Relaxed structures from a DFT study of the coincidence interface of Mo(110) with Ru(0001)

They can include metastable forms and reference structures, such as a clean host or a free molecule. Learned potentials proposed many of the starting structures, and made any amorphous part.

A slab (Mo90Ru64), relaxed in r2SCAN with the first 31 atoms held:
154
Lattice="-5.4571 -7.7175 0 11.8238 -2.5725 0 0 0 32.8128" pbc="T T F"
Ru -0.762 -8.306 15.065
Ru -5.353 -7.652 15.075
Ru 6.519 -7.525 15.118
Ru 1.784 -7.045 15.099
Ru 4.372 -6.079 15.103
Ru -0.421 -5.485 15.099
Ru 6.842 -4.699 15.075
Ru 9.371 -3.754 15.118
Ru 4.514 -3.25 15.114
Ru -0.374 -2.723 15.103
Ru 2.246 -1.646 15.114
Ru 4.052 -8.742 15.199
Ru -2.885 -6.584 15.163
Ru 9.046 -6.485 15.199
Ru 2.083 -4.283 15.235
Ru 7.026 -2.016 15.163
Mo -3.233 -7.916 17.37
Mo 2.267 -7.928 17.405
Mo 4.99 -7.882 17.416
Mo 7.728 -7.918 17.379
Mo -0.415 -7.815 17.405
Mo 1.316 -5.367 17.399
Mo 6.768 -5.431 17.384
Mo -1.415 -5.324 17.405
Mo 4.039 -5.251 17.399
Mo 9.544 -5.314 17.416
Mo 0.518 -2.761 17.399
Mo 5.887 -2.788 17.37
Mo 11.262 -2.821 17.384
Mo 3.181 -2.73 17.402
Mo 8.598 -2.744 17.379
Mo 0.476 -6.555 6.524
Mo 1.445 -9.201 6.628
Mo 6.867 -9.209 6.565
Mo 4.109 -9.043 6.603
Mo 6.087 -6.743 6.614
Mo -2.342 -6.523 6.628
Mo 3.16 -6.452 6.626
Mo 8.743 -6.532 6.603
Mo -0.322 -3.991 6.626
Mo 7.667 -3.987 6.565
Mo 4.978 -3.949 6.631
Mo 10.252 -3.9 6.614
Mo 1.433 -1.442 6.631
Mo 4.183 -1.313 6.574
Mo 2.312 -3.959 6.656
Ru 8.101 -7.751 8.713
Ru 1.141 -5.615 8.707
Ru 8.631 -2.338 8.713
Ru 5.673 -8.877 8.794
Ru 0.826 -8.283 8.786
Ru -3.91 -7.831 8.778
Ru 3.381 -7.328 8.82
Ru -1.269 -6.801 8.786
Ru 5.851 -6 8.824
Ru 8.378 -5.002 8.794
Ru 3.658 -4.563 8.811
Ru -1.221 -4.074 8.82
Ru 6.193 -3.398 8.778
Ru 1.294 -2.891 8.811
Ru 3.757 -1.915 8.805
Ru -0.792 -1.303 8.824
Ru 6.375 -10.262 10.943
Ru -0.738 -8.272 10.901
Ru 6.551 -7.545 10.903
Ru 1.798 -7.069 10.901
Ru -2.937 -6.587 10.91
Ru 4.292 -6.005 10.935
Ru -0.449 -5.48 10.901
Ru 6.839 -4.802 10.943
Ru 9.342 -3.73 10.903
Ru 4.542 -3.272 10.934
Ru -0.277 -2.774 10.935
Ru 7.041 -2.066 10.91
Ru 2.216 -1.628 10.934
Ru 4.06 -8.753 10.963
Ru 9.033 -6.482 10.963
Ru 2.05 -4.33 10.967
Ru 5.642 -8.835 13.02
Ru 0.866 -8.362 13.001
Ru -3.831 -7.882 12.978
Ru 8.135 -7.76 12.997
Ru 3.37 -7.294 13.031
Ru -1.358 -6.79 13.001
Ru 5.912 -6.098 13.015
Ru 1.138 -5.62 12.968
Ru 8.429 -5.018 13.02
Ru 3.627 -4.564 13.017
Ru -1.185 -4.073 13.031
Ru 6.117 -3.34 12.978
Ru 1.303 -2.92 13.017
Ru 8.611 -2.308 12.997
Ru 3.808 -1.843 12.994
Ru -0.905 -1.278 13.015
Mo 4.064 -9.203 19.623
Mo 6.791 -9.203 19.618
Mo -2.304 -6.622 19.613
Mo 0.433 -6.616 19.645
Mo 3.155 -6.615 19.631
Mo 5.884 -6.628 19.629
Mo 8.608 -6.627 19.623
Mo 7.698 -4.057 19.618
Mo 10.429 -4.054 19.629
Mo -0.473 -4.05 19.631
Mo 2.251 -4.045 19.633
Mo 4.982 -4.046 19.617
Mo 1.34 -1.471 19.617
Mo 4.073 -1.468 19.621
Mo 6.797 -1.481 19.613
Mo -0.479 -7.906 21.846
Mo 2.252 -7.912 21.85
Mo 4.977 -7.908 21.85
Mo 7.704 -7.914 21.847
Mo -1.396 -5.333 21.85
Mo 4.065 -5.332 21.849
Mo 6.794 -5.342 21.844
Mo 9.524 -5.335 21.85
Mo 0.433 -2.763 21.849
Mo 3.161 -2.759 21.848
Mo 8.61 -2.766 21.847
Mo 11.338 -2.767 21.844
Mo -3.211 -7.908 21.85
Mo 1.337 -5.337 21.856
Mo 5.887 -2.765 21.85
Mo 4.066 -9.197 24.09
Mo 6.794 -9.196 24.088
Mo -2.301 -6.624 24.087
Mo 0.429 -6.622 24.09
Mo 3.157 -6.623 24.091
Mo 5.884 -6.625 24.087
Mo 8.612 -6.624 24.09
Mo -0.482 -4.05 24.091
Mo 4.977 -4.051 24.088
Mo 7.704 -4.052 24.088
Mo 10.431 -4.052 24.087
Mo 2.248 -4.049 24.091
Mo 1.337 -1.477 24.088
Mo 4.067 -1.477 24.09
Mo 6.794 -1.479 24.087
Mo -3.211 -7.908 26.214
Mo -0.483 -7.912 26.213
Mo 2.246 -7.909 26.215
Mo 4.977 -7.91 26.214
Mo 7.704 -7.908 26.213
Mo -1.39 -5.338 26.215
Mo 1.337 -5.337 26.214
Mo 4.068 -5.339 26.215
Mo 6.794 -5.335 26.215
Mo 9.523 -5.336 26.214
Mo 0.426 -2.763 26.215
Mo 3.156 -2.765 26.212
Mo 5.887 -2.765 26.214
Mo 8.615 -2.765 26.213
Mo 11.344 -2.764 26.215
